Relaxed structures: InAs/In0.5Al0.5As0.5Sb0.5 on InAs(001)

Each layer is strained to the substrate's lattice, and an alloy is one quasirandom cell.

A superlattice of the two layers (Al12As36In36Sb12), relaxed in r2SCAN:
96
Lattice="8.6069 0 0 0 8.6069 0 0 0 36.6143" pbc="T T T"
In 4.311 4.361 0.73
In 4.285 8.561 0.726
In 0.014 0.02 0.797
In 8.588 4.281 0.751
As 2.169 0.003 2.297
As 2.152 4.296 2.255
As 6.445 4.313 2.282
As 6.436 8.597 2.271
In 6.437 2.148 3.792
In 2.168 2.161 3.806
In 2.146 6.442 3.798
In 6.457 6.459 3.813
As 4.306 2.155 5.34
As 8.603 2.153 5.306
As 0.003 6.453 5.329
As 4.298 6.45 5.325
In 0.002 0.006 6.84
In 0 4.297 6.846
In 4.304 4.307 6.858
In 4.301 8.602 6.85
As 2.148 0.001 8.37
As 6.459 0 8.367
As 2.149 4.302 8.377
As 6.459 4.303 8.374
In 2.15 2.148 9.899
In 6.46 2.15 9.894
In 2.149 6.458 9.897
In 6.461 6.457 9.892
As 4.307 2.144 11.413
As 0 2.152 11.427
As 4.308 6.463 11.413
As 8.606 6.455 11.424
In 4.317 0.001 12.949
In 4.302 4.303 12.922
In 8.601 8.605 12.949
In 0.006 4.306 12.952
As 6.46 0.004 14.493
As 2.17 4.308 14.463
As 6.442 4.301 14.453
As 2.154 8.603 14.457
In 2.166 2.146 15.972
In 6.446 2.172 16.005
In 6.437 6.438 15.991
In 2.179 6.463 15.989
As 4.29 2.138 17.548
As 0.019 2.234 17.502
As 0.006 6.377 17.488
As 4.309 6.475 17.567
Al 0.087 4.314 18.837
Al 4.238 4.299 18.815
Al 4.307 0.012 18.886
In 8.596 8.6 18.945
As 2.176 4.322 20.174
As 6.316 0.049 20.349
Sb 6.452 4.242 20.302
As 2.283 8.589 20.286
In 2.2 2.183 21.732
Al 6.406 2.038 21.788
In 2.254 6.422 21.8
In 6.352 6.529 21.93
Sb 8.534 2.097 23.337
Sb 4.381 2.219 23.461
As 4.261 6.401 23.521
Sb 0.043 6.503 23.486
Al 4.326 4.416 24.952
In 8.553 4.252 25.084
In 4.248 8.534 25.078
In 0.091 0.057 25.223
Sb 2.277 4.22 26.6
As 2.219 0.069 26.745
Sb 6.301 4.346 26.719
Sb 6.424 8.572 26.834
Al 2.313 2.066 28.155
In 2.188 6.502 28.237
Al 6.286 2.183 28.258
Al 6.42 6.422 28.378
Sb 0.03 2.24 29.552
As 4.264 2.124 29.702
As 8.539 6.381 29.671
As 4.373 6.479 29.788
Al 4.224 4.291 31.015
Al 4.317 0.015 31.112
Al 0.096 4.396 31.1
In 8.567 8.555 31.167
As 2.19 4.35 32.419
Sb 6.433 4.231 32.514
As 2.268 8.575 32.486
As 6.315 0.055 32.596
In 2.165 2.17 33.934
Al 6.423 2.05 34.029
In 2.28 6.449 34.054
In 6.319 6.512 34.148
Sb 8.537 2.126 35.597
Sb 4.357 2.159 35.643
Sb 0.023 6.474 35.683
As 4.271 6.459 35.771
